Relaxed structures from a DFT study of CH3CHCH adsorbed on Mo(111)

They can include metastable forms and reference structures, such as a clean host or a free molecule. Learned potentials proposed many of the starting structures, and made any amorphous part.

A slab (C3H5Mo84), relaxed in rev-vdW-DF2 with the first 42 atoms held:
92
Lattice="11.7814 0 0 -5.8907 10.203 0 0 0 27.5" pbc="T T F"
Mo 9.257 0.486 6
Mo 1.683 1.943 6
Mo 5.891 3.401 6
Mo -1.683 4.859 6
Mo 2.525 6.316 6
Mo 6.732 7.774 6
Mo -0.841 9.231 6
Mo 6.732 0.972 6.909
Mo -0.841 2.429 6.909
Mo 3.366 3.887 6.909
Mo 7.574 5.344 6.909
Mo 0 6.802 6.909
Mo 4.208 8.26 6.909
Mo -3.366 9.717 6.909
Mo 0 0 7.818
Mo 4.208 1.458 7.818
Mo 8.415 2.915 7.818
Mo 0.842 4.373 7.818
Mo 5.049 5.83 7.818
Mo -2.525 7.288 7.818
Mo 1.683 8.745 7.818
Mo 9.257 0.486 8.727
Mo 1.683 1.943 8.727
Mo 5.891 3.401 8.727
Mo -1.683 4.859 8.727
Mo 2.525 6.316 8.727
Mo 6.732 7.774 8.727
Mo -0.841 9.231 8.727
Mo 6.732 0.972 9.636
Mo -0.841 2.429 9.636
Mo 3.366 3.887 9.636
Mo 7.574 5.344 9.636
Mo 0 6.802 9.636
Mo 4.208 8.26 9.636
Mo -3.366 9.717 9.636
Mo 0 0 10.545
Mo 4.208 1.458 10.545
Mo 8.415 2.915 10.545
Mo 0.842 4.373 10.545
Mo 5.049 5.83 10.545
Mo -2.525 7.288 10.545
Mo 1.683 8.745 10.545
Mo 9.254 0.487 11.466
Mo 1.682 1.947 11.466
Mo 5.891 3.401 11.462
Mo -1.682 4.859 11.469
Mo 2.524 6.316 11.471
Mo 6.732 7.775 11.464
Mo -0.841 9.232 11.468
Mo 6.736 0.971 12.393
Mo -0.846 2.431 12.351
Mo 3.361 3.886 12.39
Mo 7.573 5.332 12.399
Mo -0.001 6.794 12.405
Mo 4.214 8.263 12.401
Mo -3.371 9.71 12.398
Mo -0.008 0.021 13.293
Mo 4.21 1.447 13.296
Mo 8.426 2.912 13.304
Mo 0.816 4.352 13.308
Mo 5.04 5.832 13.291
Mo -2.533 7.291 13.296
Mo 1.68 8.741 13.297
Mo 9.261 0.49 14.234
Mo 1.69 1.921 14.225
Mo 5.886 3.404 14.264
Mo -1.706 4.857 14.262
Mo 2.509 6.31 14.288
Mo 6.723 7.771 14.264
Mo -0.849 9.226 14.282
Mo 6.741 0.979 15.027
Mo 3.355 3.867 15.011
Mo 7.556 5.332 15.026
Mo -0.015 6.788 15.032
Mo 4.226 8.285 15.03
Mo -3.394 9.72 15.032
Mo -0.86 2.425 15.094
Mo 4.211 1.471 15.746
Mo 5.036 5.828 15.739
Mo -2.544 7.293 15.74
Mo 1.679 8.732 15.737
Mo 0 0.022 15.847
Mo 8.354 2.879 15.83
Mo 0.876 4.396 15.765
C -0.469 1.653 17.158
H 9.166 1.595 17.302
C 10.05 2.321 17.299
H 0.351 2.045 17.791
H 8.954 4.111 17.987
C -1.939 3.489 18.248
H -1.076 4.174 18.221
H 9.686 3.135 19.281

A slab (C3H5Mo84), relaxed in rev-vdW-DF2 with the first 42 atoms held:
92
Lattice="11.7814 0 0 -5.8907 10.203 0 0 0 27.5" pbc="T T F"
Mo 9.257 0.486 6
Mo 1.683 1.943 6
Mo 5.891 3.401 6
Mo -1.683 4.859 6
Mo 2.525 6.316 6
Mo 6.732 7.774 6
Mo -0.841 9.231 6
Mo 6.732 0.972 6.909
Mo -0.841 2.429 6.909
Mo 3.366 3.887 6.909
Mo 7.574 5.344 6.909
Mo 0 6.802 6.909
Mo 4.208 8.26 6.909
Mo -3.366 9.717 6.909
Mo 0 0 7.818
Mo 4.208 1.458 7.818
Mo 8.415 2.915 7.818
Mo 0.842 4.373 7.818
Mo 5.049 5.83 7.818
Mo -2.525 7.288 7.818
Mo 1.683 8.745 7.818
Mo 9.257 0.486 8.727
Mo 1.683 1.943 8.727
Mo 5.891 3.401 8.727
Mo -1.683 4.859 8.727
Mo 2.525 6.316 8.727
Mo 6.732 7.774 8.727
Mo -0.841 9.231 8.727
Mo 6.732 0.972 9.636
Mo -0.841 2.429 9.636
Mo 3.366 3.887 9.636
Mo 7.574 5.344 9.636
Mo 0 6.802 9.636
Mo 4.208 8.26 9.636
Mo -3.366 9.717 9.636
Mo 0 0 10.545
Mo 4.208 1.458 10.545
Mo 8.415 2.915 10.545
Mo 0.842 4.373 10.545
Mo 5.049 5.83 10.545
Mo -2.525 7.288 10.545
Mo 1.683 8.745 10.545
Mo 9.254 0.488 11.463
Mo 1.679 1.944 11.466
Mo 5.893 3.4 11.467
Mo -1.685 4.862 11.471
Mo 2.526 6.313 11.47
Mo 6.73 7.77 11.465
Mo -0.843 9.231 11.462
Mo -3.377 9.713 12.342
Mo 6.726 0.975 12.393
Mo -0.844 2.422 12.4
Mo 3.369 3.868 12.407
Mo 7.576 5.345 12.403
Mo 0 6.793 12.39
Mo 4.209 8.255 12.399
Mo 4.189 1.432 13.298
Mo 8.41 2.917 13.298
Mo 0.838 4.373 13.297
Mo 5.037 5.822 13.3
Mo -2.54 7.317 13.308
Mo 1.691 8.741 13.295
Mo 5.887 10.193 13.29
Mo 1.678 1.935 14.229
Mo 6.707 7.769 14.248
Mo -0.822 9.234 14.198
Mo 9.257 0.484 14.261
Mo 5.883 3.401 14.276
Mo -1.701 4.873 14.281
Mo 2.523 6.301 14.287
Mo 6.706 0.968 15.021
Mo -0.841 2.42 15.021
Mo 3.372 3.832 15.045
Mo 7.581 5.367 15.034
Mo -0.017 6.818 15.021
Mo 4.218 8.274 15.037
Mo -3.411 9.722 15.07
Mo 8.399 2.915 15.74
Mo 0.817 4.377 15.732
Mo 5.044 5.807 15.743
Mo 1.684 8.731 15.741
Mo -2.48 7.31 15.779
Mo 5.888 10.176 15.845
Mo 4.209 1.374 15.852
C -2.621 9.989 17.052
C -4.069 9.91 17.35
H 0.11 1.252 17.48
H -1.961 9.278 17.592
H -4.385 8.975 17.843
C 1.108 0.913 17.945
H 1.727 1.819 17.862
H 0.835 0.721 18.995

A slab (C3H5Mo84), relaxed in rev-vdW-DF2 with the first 42 atoms held:
92
Lattice="11.7814 0 0 -5.8907 10.203 0 0 0 27.5" pbc="T T F"
Mo 9.257 0.486 6
Mo 1.683 1.943 6
Mo 5.891 3.401 6
Mo -1.683 4.859 6
Mo 2.525 6.316 6
Mo 6.732 7.774 6
Mo -0.841 9.231 6
Mo 6.732 0.972 6.909
Mo -0.841 2.429 6.909
Mo 3.366 3.887 6.909
Mo 7.574 5.344 6.909
Mo 0 6.802 6.909
Mo 4.208 8.26 6.909
Mo -3.366 9.717 6.909
Mo 0 0 7.818
Mo 4.208 1.458 7.818
Mo 8.415 2.915 7.818
Mo 0.842 4.373 7.818
Mo 5.049 5.83 7.818
Mo -2.525 7.288 7.818
Mo 1.683 8.745 7.818
Mo 9.257 0.486 8.727
Mo 1.683 1.943 8.727
Mo 5.891 3.401 8.727
Mo -1.683 4.859 8.727
Mo 2.525 6.316 8.727
Mo 6.732 7.774 8.727
Mo -0.841 9.231 8.727
Mo 6.732 0.972 9.636
Mo -0.841 2.429 9.636
Mo 3.366 3.887 9.636
Mo 7.574 5.344 9.636
Mo 0 6.802 9.636
Mo 4.208 8.26 9.636
Mo -3.366 9.717 9.636
Mo 0 0 10.545
Mo 4.208 1.458 10.545
Mo 8.415 2.915 10.545
Mo 0.842 4.373 10.545
Mo 5.049 5.83 10.545
Mo -2.525 7.288 10.545
Mo 1.683 8.745 10.545
Mo 9.262 0.487 11.465
Mo 1.683 1.943 11.467
Mo 5.884 3.403 11.465
Mo -1.687 4.857 11.467
Mo 2.526 6.319 11.465
Mo 6.736 7.774 11.468
Mo -0.842 9.232 11.466
Mo 0.01 6.806 12.345
Mo 6.727 0.97 12.395
Mo -0.834 2.424 12.39
Mo 3.354 3.884 12.408
Mo 7.569 5.344 12.39
Mo 4.208 8.253 12.399
Mo -3.368 9.704 12.409
Mo 4.189 1.46 13.3
Mo 8.407 2.907 13.287
Mo 0.826 4.398 13.291
Mo 5.045 5.824 13.299
Mo -2.505 7.284 13.306
Mo 1.677 8.743 13.289
Mo -5.89 10.201 13.296
Mo -1.691 4.843 14.194
Mo 9.248 0.474 14.279
Mo 1.672 1.962 14.287
Mo 5.873 3.398 14.281
Mo 2.51 6.295 14.279
Mo 6.742 7.771 14.289
Mo -0.861 9.238 14.267
Mo 6.715 0.972 15.018
Mo -0.842 2.44 15.022
Mo 3.329 3.882 15.046
Mo 7.581 5.341 15.015
Mo 0.024 6.836 15.046
Mo 4.201 8.242 15.02
Mo -3.376 9.689 15.043
Mo 4.186 1.461 15.747
Mo 8.387 2.896 15.734
Mo 5.049 5.832 15.745
Mo 5.885 10.198 15.744
Mo 0.753 4.34 15.85
Mo -2.483 7.209 15.799
Mo 1.708 8.798 15.753
C -0.662 6.016 16.911
H -1.746 5.728 17.135
C 0.17 5.395 17.852
H 1.223 5.729 17.898
H -1.336 4.236 18.884
C -0.312 4.608 19.043
H 0.337 3.744 19.252
H -0.315 5.236 19.951

A slab (C3H5Mo84), relaxed in rev-vdW-DF2 with the first 42 atoms held:
92
Lattice="11.7814 0 0 -5.8907 10.203 0 0 0 27.5" pbc="T T F"
Mo 9.257 0.486 6
Mo 1.683 1.943 6
Mo 5.891 3.401 6
Mo -1.683 4.859 6
Mo 2.525 6.316 6
Mo 6.732 7.774 6
Mo -0.841 9.231 6
Mo 6.732 0.972 6.909
Mo -0.841 2.429 6.909
Mo 3.366 3.887 6.909
Mo 7.574 5.344 6.909
Mo 0 6.802 6.909
Mo 4.208 8.26 6.909
Mo -3.366 9.717 6.909
Mo 0 0 7.818
Mo 4.208 1.458 7.818
Mo 8.415 2.915 7.818
Mo 0.842 4.373 7.818
Mo 5.049 5.83 7.818
Mo -2.525 7.288 7.818
Mo 1.683 8.745 7.818
Mo 9.257 0.486 8.727
Mo 1.683 1.943 8.727
Mo 5.891 3.401 8.727
Mo -1.683 4.859 8.727
Mo 2.525 6.316 8.727
Mo 6.732 7.774 8.727
Mo -0.841 9.231 8.727
Mo 6.732 0.972 9.636
Mo -0.841 2.429 9.636
Mo 3.366 3.887 9.636
Mo 7.574 5.344 9.636
Mo 0 6.802 9.636
Mo 4.208 8.26 9.636
Mo -3.366 9.717 9.636
Mo 0 0 10.545
Mo 4.208 1.458 10.545
Mo 8.415 2.915 10.545
Mo 0.842 4.373 10.545
Mo 5.049 5.83 10.545
Mo -2.525 7.288 10.545
Mo 1.683 8.745 10.545
Mo 9.255 0.484 11.486
Mo 1.681 1.945 11.456
Mo 5.898 3.398 11.463
Mo -1.685 4.853 11.466
Mo 2.527 6.326 11.465
Mo 6.728 7.774 11.463
Mo -0.839 9.233 11.465
Mo 6.735 0.965 12.407
Mo -0.845 2.423 12.403
Mo 3.37 3.889 12.387
Mo 7.572 5.345 12.393
Mo -0.004 6.8 12.396
Mo 4.209 8.26 12.415
Mo -3.366 9.711 12.386
Mo 4.197 1.46 13.28
Mo 8.413 2.897 13.306
Mo 0.841 4.38 13.28
Mo 5.044 5.828 13.287
Mo -2.528 7.279 13.288
Mo 1.679 8.753 13.303
Mo 5.887 10.201 13.278
Mo 1.694 1.945 14.261
Mo 5.906 3.414 14.275
Mo -1.709 4.854 14.292
Mo 2.508 6.316 14.286
Mo 6.731 7.788 14.281
Mo -0.864 9.209 14.278
Mo 9.278 0.482 14.384
Mo 6.619 0.972 15.047
Mo -0.783 2.49 15.012
Mo 3.369 3.885 15.008
Mo 7.571 5.358 15.029
Mo -0.017 6.79 15.025
Mo -3.373 9.72 15.02
Mo 4.254 8.181 15.059
Mo 0.849 4.383 15.75
Mo -2.539 7.285 15.746
Mo 0.044 0.051 15.758
Mo 4.159 1.471 15.754
Mo 8.444 2.928 15.762
Mo 5.042 5.802 15.758
Mo 1.614 8.758 15.768
C 8.354 0.61 16.413
C 3.612 9.883 16.675
H 3.312 8.745 16.915
H 8.244 1.324 17.291
H 10.998 0.929 17.739
C 10.348 0.029 17.913
H 5.076 9.385 18.252
H 9.698 0.337 18.751

A slab (C3H5Mo84), relaxed in rev-vdW-DF2 with the first 42 atoms held:
92
Lattice="11.7814 0 0 -5.8907 10.203 0 0 0 27.5" pbc="T T F"
Mo 9.257 0.486 6
Mo 1.683 1.943 6
Mo 5.891 3.401 6
Mo -1.683 4.859 6
Mo 2.525 6.316 6
Mo 6.732 7.774 6
Mo -0.841 9.231 6
Mo 6.732 0.972 6.909
Mo -0.841 2.429 6.909
Mo 3.366 3.887 6.909
Mo 7.574 5.344 6.909
Mo 0 6.802 6.909
Mo 4.208 8.26 6.909
Mo -3.366 9.717 6.909
Mo 0 0 7.818
Mo 4.208 1.458 7.818
Mo 8.415 2.915 7.818
Mo 0.842 4.373 7.818
Mo 5.049 5.83 7.818
Mo -2.525 7.288 7.818
Mo 1.683 8.745 7.818
Mo 9.257 0.486 8.727
Mo 1.683 1.943 8.727
Mo 5.891 3.401 8.727
Mo -1.683 4.859 8.727
Mo 2.525 6.316 8.727
Mo 6.732 7.774 8.727
Mo -0.841 9.231 8.727
Mo 6.732 0.972 9.636
Mo -0.841 2.429 9.636
Mo 3.366 3.887 9.636
Mo 7.574 5.344 9.636
Mo 0 6.802 9.636
Mo 4.208 8.26 9.636
Mo -3.366 9.717 9.636
Mo 0 0 10.545
Mo 4.208 1.458 10.545
Mo 8.415 2.915 10.545
Mo 0.842 4.373 10.545
Mo 5.049 5.83 10.545
Mo -2.525 7.288 10.545
Mo 1.683 8.745 10.545
Mo 9.257 0.487 11.47
Mo 1.678 1.946 11.466
Mo 5.891 3.399 11.467
Mo -1.685 4.857 11.463
Mo 2.528 6.32 11.465
Mo 6.732 7.775 11.465
Mo -0.838 9.229 11.466
Mo -3.359 9.703 12.345
Mo 6.722 0.971 12.409
Mo -0.849 2.42 12.389
Mo 3.371 3.881 12.389
Mo 7.57 5.337 12.396
Mo -0.002 6.803 12.399
Mo 4.211 8.262 12.411
Mo 4.183 1.431 13.291
Mo 8.412 2.908 13.296
Mo 0.837 4.38 13.289
Mo 5.033 5.83 13.294
Mo -2.529 7.289 13.289
Mo 1.686 8.753 13.301
Mo -5.874 10.197 13.309
Mo 1.681 1.954 14.191
Mo 9.266 0.476 14.29
Mo 5.874 3.383 14.284
Mo -1.693 4.861 14.278
Mo 2.514 6.322 14.281
Mo 6.711 7.769 14.264
Mo -0.846 9.254 14.284
Mo 6.709 0.986 15.041
Mo -0.837 2.423 15.014
Mo 3.358 3.865 15.023
Mo 7.555 5.342 15.013
Mo -0.01 6.814 15.022
Mo 4.218 8.279 15.047
Mo -3.358 9.663 15.049
Mo 8.404 2.908 15.743
Mo 0.814 4.385 15.735
Mo 5.035 5.82 15.74
Mo 1.686 8.742 15.748
Mo 0.071 0.051 15.801
Mo 4.14 1.517 15.85
Mo -2.524 7.22 15.753
C 2.207 0.489 16.907
H 1.313 1.167 17.129
C 3.214 0.746 17.847
H 4.062 0.037 17.889
H 2.27 2.396 18.876
C 3.066 1.654 19.041
H 3.999 2.198 19.258
H 2.812 1.075 19.946
